Relaxed structures from a DFT study of C on As's site at the Ga core of the Lomer edge dislocation in GaAs (F-43m)

They can include metastable forms and reference structures, such as a clean host or a free molecule. Learned potentials proposed many of the starting structures, and made any amorphous part.

The defect in the dipole's cell (As279CGa280, charge +1), relaxed in r2SCAN:
560
Lattice="19.9079 -20.1493 -2.0116 19.9108 20.1493 1.9971 0 0 16.0337" pbc="T T T"
As 10.614 -5.319 -0.108
Ga 19.943 -18 -0.007
As 22.041 -16.565 -0.009
As 18.067 -16.506 -0.008
Ga 24.431 -12.285 -0.008
Ga 20.433 -12.247 -0.008
Ga 16.523 -12.117 -0.016
Ga 12.629 -11.97 -0.008
As 26.509 -10.884 -0.01
As 22.451 -10.814 -0.009
As 10.615 -10.668 -0.005
As 18.525 -10.75 -0.008
As 14.616 -10.643 -0.028
Ga 8.665 -6.68 -0.019
Ga 12.565 -6.679 -0.021
Ga 16.499 -6.57 -0.006
Ga 20.372 -6.48 -0.008
Ga 24.38 -6.469 -0.01
Ga 28.469 -6.376 -0.011
Ga 32.582 -6.376 -0.012
As 6.734 -5.244 0.001
As 14.495 -5.243 -0.001
As 18.357 -5.043 -0.004
As 22.32 -5.029 -0.008
As 26.357 -4.975 -0.01
As 34.693 -4.975 -0.012
As 30.525 -4.854 -0.011
Ga 9.404 -1.257 0.005
Ga 11.826 -1.257 0.005
Ga 5.537 -0.83 0.006
Ga 15.693 -0.829 0.002
Ga 1.53 -0.745 0
Ga 19.701 -0.745 -0.007
Ga 23.734 -0.698 -0.009
Ga 37.317 -0.698 -0.014
Ga 27.824 -0.62 -0.01
Ga 33.228 -0.619 -0.012
As 19.547 -19.4 1.998
Ga 18.28 -15.083 1.993
Ga 22.254 -15.14 1.995
As 20.325 -13.67 1.995
As 24.35 -13.746 1.994
As 16.466 -13.5 1.991
Ga 18.529 -9.36 1.997
Ga 22.456 -9.368 1.995
Ga 26.5 -9.392 1.994
Ga 30.525 -9.397 1.993
Ga 10.615 -9.331 2.001
Ga 14.615 -9.322 1.993
As 8.616 -8.003 1.997
As 12.614 -8.002 1.995
As 16.576 -7.933 1.999
As 20.471 -7.902 1.997
As 24.464 -7.929 1.994
As 28.511 -7.874 1.993
Ga 10.615 -4.042 1.956
Ga 6.834 -3.874 1.997
Ga 14.397 -3.874 1.995
Ga 18.171 -3.629 1.998
Ga 22.138 -3.597 1.996
Ga 26.226 -3.519 1.994
Ga 34.825 -3.519 1.992
Ga 30.526 -3.36 1.993
As 8.787 -2.528 2
As 12.443 -2.529 2
As 5.114 -2.222 2.005
As 16.116 -2.221 2.001
As 20.055 -2.148 1.998
As 24.063 -2.116 1.996
As 36.987 -2.116 1.991
As 28.226 -2.022 1.994
As 32.825 -2.022 1.992
Ga 8.192 1.899 2.004
Ga 13.04 1.899 2.001
Ga 4.05 2.098 2.005
Ga 17.182 2.098 1.999
Ga 21.198 2.149 1.997
Ga 25.134 2.208 1.996
Ga 35.918 2.21 1.99
Ga 28.794 2.686 1.994
Ga 32.259 2.686 1.993
As 10.616 3.103 2
As 6.247 3.455 1.997
As 14.985 3.454 1.994
As 19.099 3.584 1.997
As 23.073 3.642 1.996
As 26.772 3.937 1.994
As 34.28 3.938 1.991
As 30.526 4.283 1.994
Ga 8.6 7.724 2.003
Ga 12.633 7.724 2.002
Ga 16.71 7.863 2
Ga 20.709 7.902 1.996
Ga 24.618 8.032 1.985
Ga 28.513 8.178 1.991
As 10.617 9.245 2.001
As 14.632 9.265 2
As 18.691 9.334 1.998
As 22.617 9.399 1.994
As 26.524 9.506 1.972
Ga 24.642 13.579 1.995
Ga 16.763 13.68 1.999
Ga 20.77 13.669 1.997
As 18.822 15.12 1.998
As 22.784 15.106 1.999
Ga 19.94 -17.995 4.001
As 22.04 -16.564 4
As 18.065 -16.499 4.001
Ga 24.433 -12.286 3.996
Ga 20.437 -12.247 4
Ga 16.535 -12.131 4.002
Ga 12.63 -11.974 4.003
As 26.51 -10.884 3.997
As 18.529 -10.752 4.001
As 22.454 -10.815 3.998
As 10.615 -10.671 4.004
As 14.631 -10.664 4.003
Ga 8.641 -6.671 4.005
Ga 12.589 -6.67 4.003
Ga 16.499 -6.566 4.002
Ga 20.373 -6.479 4
Ga 24.381 -6.469 3.998
Ga 28.469 -6.376 3.997
Ga 32.581 -6.377 3.996
As 10.615 -5.345 4.004
As 6.728 -5.227 4.005
As 14.503 -5.227 4.003
As 18.358 -5.041 4.001
As 22.321 -5.028 4
As 26.358 -4.975 3.998
As 34.692 -4.975 3.996
As 30.525 -4.854 3.997
Ga 9.399 -1.249 4.004
Ga 11.831 -1.249 4.004
Ga 5.545 -0.827 4.007
Ga 15.685 -0.826 4.002
Ga 1.53 -0.741 4.008
Ga 19.701 -0.741 4.002
Ga 23.735 -0.696 4
Ga 37.316 -0.696 3.995
Ga 27.824 -0.619 3.999
Ga 33.227 -0.618 3.997
As 7.75 0.516 4.006
As 13.48 0.517 4.003
As 3.673 0.693 4.008
As 17.557 0.693 4.001
As 21.592 0.75 4.001
As 25.627 0.82 4
As 35.424 0.822 3.995
As 29.283 1.349 3.999
As 31.769 1.35 3.998
Ga 10.616 4.637 4.004
Ga 6.408 4.9 4.005
Ga 14.824 4.899 4.002
Ga 18.887 5.009 4.001
Ga 22.861 5.065 3.997
Ga 26.682 5.311 3.997
Ga 34.37 5.312 3.995
Ga 30.526 5.586 3.996
As 8.582 6.212 4.005
As 12.651 6.212 4.003
As 16.79 6.402 4.002
As 20.816 6.478 4
As 24.675 6.648 3.992
As 28.516 6.844 3.996
As 32.536 6.845 3.994
Ga 14.642 10.757 4.003
Ga 18.686 10.78 4.002
Ga 22.613 10.789 4
Ga 26.526 10.826 3.993
As 16.678 12.219 4.003
As 20.67 12.247 4.001
As 24.565 12.216 4
As 12.631 12.275 4.004
Ga 22.97 16.52 4.002
Ga 19.004 16.552 4.002
As 21.087 18.002 4.002
As 19.548 -19.4 6.004
Ga 18.279 -15.082 6.008
Ga 22.252 -15.138 6.002
As 20.324 -13.669 6.005
As 24.344 -13.738 6.002
As 16.466 -13.5 6.014
Ga 18.529 -9.36 6.006
Ga 22.456 -9.37 6.003
Ga 26.501 -9.392 6.001
Ga 30.525 -9.398 5.999
Ga 10.615 -9.331 6.008
Ga 14.615 -9.322 6.012
As 8.616 -8.003 6.013
As 12.614 -8.002 6.012
As 16.576 -7.934 6.006
As 20.472 -7.903 6.004
As 24.464 -7.93 6.002
As 28.511 -7.875 6.001
Ga 6.835 -3.874 6.013
Ga 14.397 -3.874 6.011
Ga 18.171 -3.629 6.004
Ga 22.138 -3.597 6.004
Ga 26.226 -3.519 6.002
Ga 34.825 -3.52 6
Ga 30.526 -3.36 6.001
As 8.787 -2.528 6.008
As 12.443 -2.529 6.008
As 5.114 -2.222 6.008
As 16.116 -2.221 6.003
As 20.055 -2.148 6.004
As 24.063 -2.117 6.004
As 36.987 -2.117 5.999
As 28.227 -2.023 6.002
As 32.824 -2.023 6
Ga 8.191 1.899 6.007
Ga 13.04 1.899 6.004
Ga 4.049 2.098 6.009
Ga 17.183 2.098 6.003
Ga 21.201 2.154 6.004
Ga 25.134 2.21 6.004
Ga 35.918 2.211 5.998
Ga 28.794 2.689 6.002
Ga 32.258 2.69 6.001
As 10.616 3.104 6.008
As 6.246 3.456 6.014
As 14.986 3.455 6.011
As 19.099 3.585 6.005
As 23.076 3.649 6.005
As 26.771 3.939 6.003
As 34.281 3.941 6
As 30.526 4.287 6.002
Ga 8.601 7.724 6.006
Ga 12.633 7.724 6.005
Ga 16.709 7.863 6.004
Ga 20.705 7.901 6.004
Ga 24.606 8.017 6.003
Ga 28.511 8.175 6.002
As 10.617 9.245 6.007
As 14.631 9.265 6.006
As 18.688 9.333 6.005
As 22.613 9.397 6.004
As 26.51 9.485 6.003
Ga 24.643 13.583 6.003
Ga 16.762 13.68 6.007
Ga 20.769 13.67 6.006
As 18.82 15.121 6.006
As 22.783 15.108 6.005
Ga 10.615 -4.042 6.053
Ga 19.942 -17.999 8.008
As 22.041 -16.563 8.007
As 18.067 -16.505 8.009
Ga 24.431 -12.283 8.007
Ga 20.433 -12.247 8.01
Ga 16.523 -12.116 8.021
Ga 12.629 -11.97 8.014
As 26.509 -10.883 8.006
As 22.45 -10.814 8.008
As 10.615 -10.668 8.014
As 18.525 -10.75 8.012
As 14.616 -10.643 8.033
Ga 8.665 -6.681 8.029
Ga 12.566 -6.679 8.028
Ga 16.499 -6.57 8.011
Ga 20.372 -6.48 8.008
Ga 24.38 -6.47 8.007
Ga 28.469 -6.377 8.005
Ga 32.582 -6.377 8.004
As 6.735 -5.244 8.009
As 14.496 -5.243 8.007
As 18.357 -5.043 8.006
As 22.32 -5.029 8.008
As 26.358 -4.975 8.006
As 34.693 -4.976 8.004
As 30.525 -4.855 8.005
Ga 9.405 -1.256 8.003
Ga 11.827 -1.257 8.003
Ga 5.537 -0.83 8.007
Ga 15.693 -0.829 8.002
Ga 1.529 -0.744 8.015
Ga 19.702 -0.744 8.008
Ga 23.735 -0.697 8.008
Ga 37.316 -0.697 8.003
Ga 27.824 -0.619 8.006
Ga 33.227 -0.619 8.004
As 7.75 0.5 8.016
As 13.48 0.5 8.014
As 3.672 0.694 8.014
As 17.559 0.694 8.008
As 21.591 0.749 8.008
As 25.627 0.82 8.008
As 35.425 0.821 8.002
As 29.283 1.348 8.005
As 31.769 1.349 8.004
Ga 10.616 4.651 7.998
Ga 6.403 4.915 8.008
Ga 14.83 4.914 8.005
Ga 18.889 5.011 8.008
Ga 22.862 5.066 8.012
Ga 26.683 5.311 8.008
Ga 34.37 5.313 8.005
Ga 30.526 5.587 8.007
As 8.58 6.219 8.01
As 12.652 6.218 8.009
As 16.796 6.41 8.01
As 20.817 6.479 8.01
As 24.675 6.648 8.015
As 28.516 6.845 8.008
As 32.536 6.846 8.007
Ga 14.641 10.757 8.01
Ga 18.686 10.778 8.01
Ga 22.613 10.789 8.008
Ga 26.526 10.826 8.013
As 16.678 12.219 8.011
As 20.669 12.246 8.009
As 24.565 12.215 8.007
As 12.631 12.274 8.012
Ga 22.97 16.52 8.008
Ga 19.004 16.552 8.01
As 21.087 18.001 8.008
As 10.615 -5.32 8.116
As 19.542 -19.399 10.013
Ga 18.283 -15.088 10.013
Ga 22.255 -15.14 10.013
As 20.326 -13.671 10.013
As 24.347 -13.74 10.011
As 16.469 -13.508 10.016
Ga 18.522 -9.358 10.017
Ga 22.451 -9.367 10.013
Ga 26.499 -9.392 10.011
Ga 30.525 -9.397 10.01
Ga 10.615 -9.317 10.009
Ga 14.582 -9.285 10.043
As 16.567 -7.932 10.017
As 20.464 -7.9 10.014
As 24.461 -7.929 10.011
As 28.51 -7.875 10.01
Ga 6.806 -3.908 10.028
Ga 14.426 -3.907 10.027
Ga 18.171 -3.638 10.012
Ga 22.135 -3.6 10.012
Ga 26.224 -3.52 10.011
Ga 34.827 -3.52 10.009
Ga 30.526 -3.361 10.009
As 8.859 -2.662 9.975
As 12.371 -2.664 9.975
As 5.117 -2.224 10.008
As 16.114 -2.224 10.004
As 20.051 -2.151 10.012
As 24.061 -2.118 10.012
As 36.989 -2.118 10.007
As 28.226 -2.023 10.01
As 32.825 -2.023 10.008
Ga 8.2 1.93 9.969
Ga 13.031 1.93 9.966
Ga 4.051 2.102 10.01
Ga 17.18 2.102 10.004
Ga 21.198 2.15 10.011
Ga 25.134 2.208 10.013
Ga 35.918 2.21 10.007
Ga 28.794 2.686 10.01
Ga 32.258 2.687 10.008
As 10.615 3.126 10.009
As 6.247 3.47 10.015
As 14.985 3.47 10.012
As 19.098 3.587 10.013
As 23.073 3.643 10.013
As 26.772 3.937 10.011
As 34.28 3.939 10.009
As 30.526 4.284 10.009
Ga 8.601 7.727 10.015
Ga 12.633 7.726 10.013
Ga 16.711 7.865 10.015
Ga 20.709 7.902 10.014
Ga 24.618 8.032 10.022
Ga 28.513 8.178 10.013
As 10.617 9.247 10.016
As 14.632 9.266 10.016
As 18.691 9.334 10.016
As 22.616 9.399 10.014
As 26.524 9.505 10.034
Ga 24.643 13.579 10.012
Ga 16.762 13.679 10.015
Ga 20.77 13.668 10.013
As 18.822 15.12 10.014
As 22.784 15.106 10.01
As 8.647 -7.95 10.073
As 12.582 -7.95 10.071
Ga 10.615 -4.287 10.376
Ga 19.942 -17.999 12.019
As 22.042 -16.563 12.018
As 18.067 -16.505 12.018
Ga 24.431 -12.284 12.016
Ga 20.436 -12.248 12.017
Ga 16.533 -12.129 12.019
Ga 12.622 -11.97 12.02
As 26.509 -10.883 12.015
As 18.527 -10.753 12.018
As 22.451 -10.814 12.016
As 10.615 -10.659 12.021
As 14.626 -10.665 12.019
Ga 16.442 -6.57 12.019
Ga 8.952 -6.489 12.023
Ga 12.278 -6.489 12.021
Ga 20.346 -6.477 12.017
Ga 24.371 -6.469 12.015
Ga 28.467 -6.377 12.014
Ga 32.584 -6.377 12.014
C 10.615 -5.404 12.021
As 6.824 -5.269 12.022
As 14.406 -5.27 12.02
As 18.315 -5.047 12.018
As 22.303 -5.031 12.016
As 26.352 -4.976 12.015
As 34.698 -4.976 12.013
As 30.525 -4.855 12.014
Ga 8.719 -1.503 12.021
Ga 12.512 -1.503 12.02
Ga 5.463 -0.844 12.023
Ga 15.768 -0.843 12.019
Ga 1.515 -0.748 12.024
Ga 19.717 -0.748 12.017
Ga 23.737 -0.698 12.016
Ga 37.313 -0.698 12.011
Ga 27.825 -0.619 12.014
Ga 33.227 -0.619 12.012
As 7.696 0.613 12.022
As 13.536 0.613 12.019
As 3.644 0.714 12.024
As 17.587 0.714 12.018
As 21.598 0.75 12.017
As 25.628 0.819 12.017
As 35.423 0.821 12.011
As 29.283 1.347 12.014
As 31.769 1.348 12.013
Ga 10.616 4.655 12.021
Ga 6.408 4.915 12.023
Ga 14.824 4.914 12.019
Ga 18.886 5.009 12.018
Ga 22.858 5.06 12.017
Ga 26.684 5.31 12.016
Ga 34.369 5.312 12.013
Ga 30.526 5.583 12.014
As 8.581 6.221 12.022
As 12.651 6.22 12.021
As 16.793 6.408 12.019
As 20.816 6.477 12.018
As 24.672 6.64 12.017
As 28.518 6.842 12.016
As 32.534 6.843 12.014
Ga 14.643 10.757 12.02
Ga 18.691 10.781 12.02
Ga 22.62 10.79 12.019
Ga 26.56 10.864 12.043
As 16.681 12.219 12.02
As 20.677 12.248 12.019
As 24.574 12.217 12.018
As 12.632 12.275 12.021
Ga 19.007 16.55 12.019
Ga 22.971 16.511 12.015
As 21.091 17.998 12.016
Ga 10.615 -4.286 13.665
As 19.549 -19.402 14.022
Ga 18.283 -15.087 14.023
Ga 22.253 -15.139 14.023
As 20.324 -13.671 14.021
As 24.345 -13.739 14.021
As 16.469 -13.508 14.022
Ga 18.522 -9.359 14.02
Ga 22.452 -9.368 14.02
Ga 26.499 -9.392 14.02
Ga 30.525 -9.397 14.019
Ga 10.615 -9.318 14.033
Ga 14.582 -9.285 13.996
As 8.647 -7.95 13.972
As 12.583 -7.95 13.97
As 16.567 -7.932 14.022
As 20.465 -7.901 14.021
As 24.461 -7.929 14.02
As 28.51 -7.875 14.019
Ga 6.805 -3.908 14.016
Ga 14.425 -3.908 14.013
Ga 18.17 -3.638 14.023
Ga 22.135 -3.6 14.02
Ga 26.224 -3.52 14.019
Ga 34.827 -3.52 14.017
Ga 30.526 -3.361 14.018
As 5.117 -2.224 14.038
As 16.113 -2.224 14.034
As 20.05 -2.152 14.022
As 24.06 -2.118 14.02
As 36.99 -2.118 14.015
As 28.225 -2.023 14.019
As 32.826 -2.023 14.017
Ga 4.052 2.102 14.038
Ga 17.18 2.102 14.032
Ga 21.198 2.149 14.022
Ga 25.133 2.208 14.021
Ga 35.918 2.209 14.015
Ga 28.795 2.685 14.019
Ga 32.258 2.686 14.018
As 10.615 3.126 14.032
As 6.247 3.471 14.03
As 14.985 3.47 14.027
As 19.098 3.586 14.023
As 23.073 3.643 14.022
As 26.772 3.936 14.019
As 34.28 3.937 14.017
As 30.526 4.283 14.018
Ga 8.601 7.727 14.029
Ga 12.633 7.726 14.028
Ga 16.71 7.865 14.024
Ga 20.706 7.9 14.022
Ga 24.608 8.019 14.02
Ga 28.52 8.178 14.019
As 10.617 9.247 14.026
As 14.632 9.266 14.024
As 18.69 9.334 14.023
As 22.614 9.396 14.021
As 26.515 9.483 14.02
Ga 24.7 13.579 14.02
Ga 16.772 13.679 14.024
Ga 20.795 13.671 14.022
As 18.838 15.118 14.022
As 22.826 15.102 14.021
As 8.858 -2.663 14.067
As 12.371 -2.663 14.066
Ga 8.2 1.93 14.076
Ga 13.031 1.93 14.073
As 7.75 0.5 16.028
As 13.48 0.5 16.025
As 3.672 0.694 16.034
As 17.559 0.694 16.028
As 21.591 0.747 16.025
As 25.626 0.819 16.025
As 35.425 0.82 16.019
As 29.283 1.347 16.023
As 31.769 1.348 16.022
Ga 10.616 4.65 16.043
Ga 6.403 4.915 16.037
Ga 14.829 4.914 16.034
Ga 18.888 5.01 16.028
Ga 22.859 5.06 16.026
Ga 26.684 5.31 16.023
Ga 34.368 5.311 16.02
Ga 30.526 5.583 16.023
As 8.58 6.219 16.033
As 12.652 6.218 16.032
As 16.795 6.41 16.029
As 20.817 6.478 16.026
As 24.672 6.64 16.023
As 28.518 6.842 16.022
As 32.534 6.843 16.02
Ga 14.643 10.757 16.029
Ga 18.69 10.78 16.027
Ga 22.62 10.79 16.023
Ga 26.559 10.864 15.996
As 16.681 12.219 16.028
As 20.677 12.248 16.025
As 24.574 12.217 16.023
As 12.632 12.275 16.029
Ga 19.007 16.55 16.027
Ga 22.972 16.51 16.027
As 21.091 17.998 16.026
